Relaxed structures: Fm-3m RbH(100) on I-42d CdSnP2(100)

4 cells of RbH(100) on 1 of CdSnP2(100), with [001] along [010]; the film is strained by −0.8% and −3.0% in the plane and +0.5% along its normal. The learned potential PET-MAD placed the film on the substrate, for up to three pairs of terminations. DFT then relaxed up to 6 Å on each side of the interface, with the rest of the substrate held and the rest of the film rigid, and the same atoms of each slab alone.

The interface (16 Cd, 28 H, 32 P, 28 Rb and 16 Sn atoms), relaxed in r2SCAN+rVV10:
120
Lattice="5.9115 0 0 0 11.5636 0 0 0 57.6" pbc="T T F"
P 3.879 8.161 7.203
P 2.323 9.686 7.281
Sn 3.438 0.091 8.662
Sn 0.063 8.886 8.671
Cd 3.311 6.327 8.881
Cd 5.4 2.183 9.076
P 1.642 1.321 10.07
P 4.406 4.334 10.099
P 1.308 7.211 10.128
P 4.55 10.14 10.337
Sn 2.901 2.884 11.597
Sn 5.895 5.75 11.634
Cd 2.915 8.645 11.609
Cd 0.101 0.061 11.706
P 4.387 1.445 13.109
P 1.478 4.336 13.062
P 4.48 7.227 13.109
P 1.478 10.118 13.155
Sn 2.956 0 14.586
Cd 0 2.891 14.586
Cd 2.956 5.782 14.586
Sn 0 8.673 14.586
P 4.434 10.118 16.018
P 1.524 1.445 16.064
P 4.434 4.336 16.111
P 1.431 7.227 16.064
Cd 0 0 17.542
Sn 2.956 2.891 17.542
Sn 0 5.782 17.542
Cd 2.956 8.673 17.542
P 4.387 1.445 19.02
P 1.478 4.336 18.974
P 4.48 7.227 19.02
P 1.478 10.118 19.067
Sn 2.956 0 20.498
Cd 0 2.891 20.498
Cd 2.956 5.782 20.498
Sn 0 8.673 20.498
P 4.434 10.118 21.929
P 1.524 1.445 21.976
P 4.434 4.336 22.022
P 1.431 7.227 21.976
Cd 0 0 23.454
Sn 2.956 2.891 23.454
Sn 0 5.782 23.454
Cd 2.956 8.673 23.454
P 4.387 1.445 24.932
P 1.478 4.336 24.885
P 4.48 7.227 24.932
P 1.478 10.118 24.978
Sn 0.049 8.639 26.39
Sn 2.99 11.526 26.372
Cd 0.016 2.922 26.453
Cd 2.933 5.722 26.459
P 4.373 10.006 27.824
P 1.712 1.478 27.901
P 1.197 7.095 27.941
P 4.507 4.38 28.005
Cd 5.825 0.145 28.914
Cd 3.366 7.863 28.913
Sn 3.245 2.8 29.453
Sn 5.458 6.132 29.698
H 2.372 5.166 30.722
P 4.716 1.216 30.913
H 5.679 2.275 30.973
P 2.089 3.921 31.349
Rb 4.794 9.409 31.846
Rb 1.8 0.892 32.482
Rb 1.884 7.036 32.601
H 1.803 9.767 32.628
Rb 5.036 4.303 32.815
H 4.802 7.015 33.172
H 1.624 1.344 35.448
Rb 1.626 9.906 35.548
Rb 4.584 1.274 35.677
Rb 1.719 4.242 35.723
H 1.704 7.034 35.745
H 4.672 4.131 35.763
Rb 4.633 7.197 35.818
H 4.599 10.073 35.761
Rb 1.608 1.348 38.69
H 4.564 1.348 38.69
H 1.608 4.239 38.69
Rb 4.564 4.239 38.69
Rb 1.608 7.129 38.69
H 4.564 7.129 38.69
H 1.608 10.02 38.69
Rb 4.564 10.02 38.69
H 1.608 1.348 41.685
Rb 4.564 1.348 41.685
Rb 1.608 4.239 41.685
H 4.564 4.239 41.685
H 1.608 7.129 41.685
Rb 4.564 7.129 41.685
Rb 1.608 10.02 41.685
H 4.564 10.02 41.685
Rb 1.608 1.348 44.68
H 4.564 1.348 44.68
H 1.608 4.239 44.68
Rb 4.564 4.239 44.68
Rb 1.608 7.129 44.68
H 4.564 7.129 44.68
H 1.608 10.02 44.68
Rb 4.564 10.02 44.68
H 1.607 1.349 47.686
Rb 4.574 1.356 47.672
Rb 1.618 4.247 47.672
H 4.562 4.24 47.686
H 1.607 7.131 47.686
Rb 4.574 7.137 47.672
Rb 1.618 10.028 47.672
H 4.562 10.022 47.686
H 4.557 1.34 50.587
H 1.601 4.231 50.587
H 4.557 7.122 50.587
H 1.601 10.013 50.587
Rb 1.606 1.345 50.667
Rb 4.562 4.236 50.667
Rb 1.606 7.127 50.667
Rb 4.562 10.018 50.667

The strained slab of Fm-3m RbH(100) alone (28 H and 28 Rb atoms), relaxed in r2SCAN+rVV10:
56
Lattice="5.9115 0 0 0 11.5636 0 0 0 32" pbc="T T F"
Rb 1.095 1.692 7.025
Rb 4.036 4.578 7.033
Rb 1.093 7.466 7.014
Rb 4.052 10.362 7.029
H 4.046 1.678 7.109
H 1.077 4.567 7.113
H 4.048 7.458 7.117
H 1.085 10.353 7.107
H 1.105 1.685 10.013
Rb 4.063 1.683 10.031
Rb 1.081 4.591 10.037
H 4.029 4.573 10.016
H 1.094 7.471 10.011
Rb 4.053 7.474 10.038
Rb 1.104 10.365 10.028
H 4.052 10.358 10.008
Rb 1.105 1.679 13.009
H 4.06 1.679 13.009
H 1.105 4.57 13.009
Rb 4.06 4.57 13.009
Rb 1.105 7.461 13.009
H 4.06 7.461 13.009
H 1.105 10.351 13.009
Rb 4.06 10.351 13.009
H 1.105 1.679 16.004
Rb 4.06 1.679 16.004
Rb 1.105 4.57 16.004
H 4.06 4.57 16.004
H 1.105 7.461 16.004
Rb 4.06 7.461 16.004
Rb 1.105 10.351 16.004
H 4.06 10.351 16.004
Rb 1.105 1.679 18.999
H 4.06 1.679 18.999
H 1.105 4.57 18.999
Rb 4.06 4.57 18.999
Rb 1.105 7.461 18.999
H 4.06 7.461 18.999
H 1.105 10.351 18.999
Rb 4.06 10.351 18.999
H 1.103 1.681 22.005
Rb 4.071 1.687 21.991
Rb 1.115 4.578 21.991
H 4.059 4.572 22.005
H 1.103 7.462 22.005
Rb 4.071 7.468 21.991
Rb 1.115 10.359 21.991
H 4.059 10.353 22.005
H 4.053 1.671 24.906
H 1.097 4.562 24.906
H 4.053 7.453 24.906
H 1.097 10.344 24.906
Rb 1.103 1.676 24.986
Rb 4.058 4.567 24.986
Rb 1.103 7.458 24.986
Rb 4.058 10.349 24.986
